Relaxed point defects in MgNa4Ge2Se6 (C2)

Each is one defect in a periodic cell, named by the atoms that it adds and removes. Nearby atoms may have rearranged, and its site needn't be the most stable one. Unless it was free, the lattice is the bulk crystal's, which may come from another functional.

One Ge vacancy (Ge9Mg5Na20Se30), relaxed in r2SCAN+rVV10:
64
Lattice="9.154 0 -7.4745 0 11.9029 0 8.0257 -17.8543 7.4981" pbc="T T T"
Se 10.354 -1.798 -6.191
Se 7.886 0.576 -5.877
Se 9.787 2.04 -5.684
Se 10.31 5.755 -5.683
Na 11.329 -3.805 -3.984
Na 8.155 -1.864 -4.03
Na 11.262 0.012 -4.005
Na 7.982 6.138 -3.757
Na 11.355 3.876 -3.745
Na 4.445 0.145 -3.626
Na 7.999 2.281 -3.502
Se 12.577 -9.971 -1.94
Se 12.564 -6.075 -1.86
Se 9.287 -3.834 -1.861
Se 5.645 -1.89 -1.872
Se 2.452 7.942 -1.864
Se 12.389 -1.918 -1.843
Se 9.139 -0.101 -1.818
Se 5.709 5.769 -1.81
Se 5.808 2.032 -1.739
Se 9.035 4.142 -1.72
Se 2.174 11.709 -1.682
Ge 13.676 -11.956 -1.239
Ge 10.315 -5.853 -1.206
Ge 6.874 -0.013 -1.175
Ge 3.434 5.907 -1.196
Mg 13.513 -8.127 -0.297
Mg 17.087 -13.939 -0.058
Mg 3.45 -2.004 -0.084
Na 10.261 -9.885 0.049
Na 6.88 -3.975 -0.017
Na 13.781 -3.9 -0.044
Mg 10.283 -1.919 -0.01
Na 3.367 1.904 0.032
Mg 6.842 3.989 0.036
Ge 13.686 -11.842 1.144
Ge 10.339 -5.906 1.169
Ge 6.866 -0.036 1.206
Ge 3.434 5.932 1.183
Se 14.702 -9.765 1.692
Se 11.753 -7.717 1.744
Se 14.977 -13.676 1.81
Se 11.436 -12.015 1.806
Se 7.855 -9.864 1.817
Se 8.083 -6.133 1.832
Se 4.472 -3.938 1.777
Se 11.324 -3.863 1.81
Se 8.167 -1.912 1.797
Se 4.614 -0.239 1.841
Se 4.685 4.032 1.816
Na 12.584 -13.971 3.749
Na 12.604 -9.855 3.711
Na 9.159 -11.835 3.755
Na 5.703 -9.907 3.753
Na 5.818 -5.884 3.833
Na 9.162 -4.012 3.847
Na 5.769 -2.255 3.821
Na 9.054 -8.02 3.871
Se 6.795 -12.112 5.613
Se 10.167 -13.828 5.717
Se 6.678 -7.863 5.883
Se 7.152 -4.129 5.883
Ge 8.072 -6.281 7.005
Na 8.025 -10.031 7.427
